Relaxed structures from a DFT study of Se on Si's site next to interstitial Cl in Si (Fd-3m)

They can include metastable forms, forms that only their symmetry keeps from distorting, and reference structures, such as a clean host or a free molecule. Many lattices were held, and may come from another functional. Learned potentials proposed many of the starting structures, and made any amorphous part.

A supercell with the defect (1 Cl, 1 Se and 215 Si atoms, charge +1), relaxed in r2SCAN:
217
Lattice="16.3327 0 0 0 0 16.3327 0 -16.3327 0" pbc="T T T"
Si 3.385 -2.021 0.645
Si 6.123 -15.65 0.681
Si 11.514 -15.623 0.717
Si 3.392 -12.939 0.677
Si 8.822 -12.912 0.687
Si 14.266 -12.889 0.706
Si 0.678 -10.203 0.682
Si 6.115 -10.206 0.677
Si 11.558 -10.189 0.687
Si 3.401 -7.49 0.676
Si 8.848 -7.48 0.679
Si 14.29 -7.48 0.682
Si 6.134 -4.769 0.676
Si 0.652 -4.731 0.653
Si 11.576 -4.749 0.683
Si 8.841 -2.04 0.687
Si 0.641 -15.52 0.805
Si 14.061 -1.959 0.911
Si 4.756 -14.293 2.038
Si 2.033 -11.57 2.041
Si 7.468 -11.558 2.048
Si 4.755 -8.848 2.041
Si 10.202 -8.833 2.048
Si 15.65 -8.841 2.041
Si 2.035 -6.103 2.018
Si 7.487 -6.124 2.044
Si 12.931 -6.115 2.041
Si 4.746 -3.405 2.017
Si 15.622 -3.347 2.037
Si 2.001 -0.679 2.03
Si 7.479 -0.678 2.043
Si 10.166 -14.263 2.065
Si 15.607 -14.196 2.141
Si 12.91 -11.539 2.062
Si 10.199 -3.398 2.05
Si 12.749 -0.618 2.223
Si 3.389 -15.658 3.387
Si 8.822 -15.646 3.42
Si 6.111 -12.928 3.403
Si 11.555 -12.917 3.417
Si 3.399 -10.212 3.397
Si 8.841 -10.202 3.404
Si 14.285 -10.189 3.414
Si 0.678 -7.474 3.39
Si 6.123 -7.489 3.394
Si 11.567 -7.476 3.405
Si 3.396 -4.76 3.392
Si 8.845 -4.767 3.402
Si 14.288 -4.749 3.396
Si 0.666 -2.033 3.414
Si 6.112 -2.044 3.389
Si 14.255 -15.623 3.458
Si 0.674 -12.879 3.456
Si 11.465 -2.047 3.507
Si 2.04 -8.845 4.749
Si 4.764 -6.127 4.747
Si 2.036 -14.292 4.759
Si 7.469 -14.282 4.771
Si 12.907 -14.263 4.806
Si 4.756 -11.566 4.761
Si 10.198 -11.558 4.773
Si 15.638 -11.54 4.792
Si 7.483 -8.844 4.762
Si 12.924 -8.833 4.77
Si 10.207 -6.119 4.765
Si 15.649 -6.117 4.754
Si 2.039 -3.4 4.757
Si 7.483 -3.402 4.752
Si 12.922 -3.398 4.772
Si 4.757 -0.68 4.751
Si 10.147 -0.664 4.825
Si 15.64 -0.67 4.775
Si 6.115 -15.656 6.122
Si 0.678 -15.647 6.127
Si 3.401 -12.934 6.116
Si 8.841 -12.929 6.13
Si 0.684 -10.206 6.124
Si 6.125 -10.212 6.12
Si 11.568 -10.202 6.131
Si 3.41 -7.496 6.105
Si 8.85 -7.488 6.122
Si 14.293 -7.48 6.123
Si 0.682 -4.768 6.115
Si 6.133 -4.773 6.105
Si 11.57 -4.767 6.127
Si 3.405 -2.044 6.114
Si 8.825 -2.049 6.147
Si 14.285 -2.04 6.13
Si 11.552 -15.646 6.15
Si 14.284 -12.912 6.15
Si 4.761 -14.287 7.478
Si 10.201 -14.282 7.503
Si 15.652 -14.288 7.491
Si 2.043 -11.58 7.481
Si 7.485 -11.568 7.487
Si 12.924 -11.558 7.504
Si 4.768 -8.852 7.477
Si 15.649 -8.867 7.465
Si 10.209 -8.844 7.489
Si 2.049 -6.14 7.458
Si 7.493 -6.126 7.478
Si 12.928 -6.124 7.485
Si 4.782 -3.407 7.457
Si 10.219 -3.402 7.489
Si 15.654 -3.408 7.476
Si 2.048 -0.679 7.474
Si 7.494 -0.674 7.477
Si 12.929 -0.679 7.493
Si 3.408 -15.654 8.835
Si 14.291 -15.65 8.849
Si 6.129 -12.939 8.843
Si 3.413 -10.227 8.834
Si 8.852 -10.212 8.846
Si 0.7 -7.538 8.794
Si 6.136 -7.496 8.836
Si 11.578 -7.49 8.849
Si 3.431 -4.788 8.8
Si 8.866 -4.773 8.839
Si 14.296 -4.77 8.838
Si 0.695 -2.054 8.825
Si 6.17 -2.059 8.801
Si 8.849 -15.656 8.857
Si 0.683 -12.939 8.855
Si 11.568 -12.928 8.861
Si 14.295 -10.207 8.857
Si 11.583 -2.044 8.859
Si 15.641 -6.217 10.116
Si 2.079 -3.427 10.143
Si 4.855 -0.662 10.116
Si 2.047 -14.306 10.219
Si 7.494 -14.287 10.212
Si 12.934 -14.294 10.216
Si 4.77 -11.582 10.202
Si 10.21 -11.566 10.216
Si 15.654 -11.576 10.214
Si 2.051 -8.873 10.187
Si 7.495 -8.852 10.204
Si 12.931 -8.849 10.216
Si 4.78 -6.136 10.192
Si 10.225 -6.127 10.208
Si 7.514 -3.407 10.19
Si 12.954 -3.406 10.225
Si 10.22 -0.681 10.215
Si 15.665 -0.691 10.185
Si 0.724 -4.912 11.412
Si 3.549 -2.063 11.423
Si 3.432 -7.529 11.54
Si 6.171 -4.788 11.541
Si 0.655 -15.671 11.579
Si 6.137 -15.654 11.564
Si 11.585 -15.659 11.582
Si 3.401 -12.935 11.571
Si 8.856 -12.934 11.571
Si 14.295 -12.939 11.579
Si 0.684 -10.213 11.564
Si 6.138 -10.227 11.559
Si 11.575 -10.212 11.573
Si 8.867 -7.496 11.562
Si 14.296 -7.491 11.57
Si 11.58 -4.76 11.576
Si 8.857 -2.044 11.567
Si 14.326 -2.021 11.586
Si 15.659 -3.591 12.737
Si 2.224 -0.648 12.747
Si 4.753 -14.306 12.925
Si 10.213 -14.292 12.936
Si 2.044 -11.569 12.928
Si 7.491 -11.58 12.929
Si 12.931 -11.57 12.938
Si 4.784 -8.873 12.921
Si 15.656 -8.853 12.926
Si 10.223 -8.845 12.932
Si 2.077 -6.183 12.895
Si 7.513 -6.14 12.923
Si 12.953 -6.103 12.936
Si 4.829 -3.427 12.893
Si 10.215 -3.4 12.933
Si 7.498 -0.679 12.924
Si 15.649 -14.292 12.964
Si 12.942 -0.679 12.971
Se 1.57 -2.859 13.4
Si 3.559 -4.911 14.248
Si 3.392 -15.671 14.317
Si 8.845 -15.647 14.294
Si 14.167 -15.52 14.33
Si 0.675 -12.915 14.296
Si 6.117 -12.939 14.289
Si 11.516 -12.879 14.299
Si 3.407 -10.213 14.287
Si 8.847 -10.206 14.288
Si 14.289 -10.203 14.294
Si 0.693 -7.497 14.278
Si 6.178 -7.538 14.272
Si 11.582 -7.474 14.294
Si 8.857 -4.768 14.29
Si 14.319 -4.732 14.32
Si 6.146 -2.054 14.277
Si 11.558 -2.033 14.306
Cl 16.153 -1.809 15.151
Si 2.046 -8.853 15.648
Si 15.662 -6.136 15.642
Si 2.233 -3.589 15.645
Si 4.787 -0.69 15.64
Si 2.008 -14.292 15.655
Si 7.481 -14.287 15.652
Si 12.831 -14.196 15.698
Si 4.758 -11.576 15.65
Si 15.644 -11.56 15.661
Si 10.18 -11.54 15.666
Si 7.507 -8.866 15.656
Si 12.931 -8.841 15.654
Si 4.855 -6.216 15.663
Si 10.218 -6.117 15.655
Si 7.496 -3.408 15.651
Si 12.935 -3.347 15.682
Si 10.197 -0.67 15.665
Si 15.192 -0.266 16.112
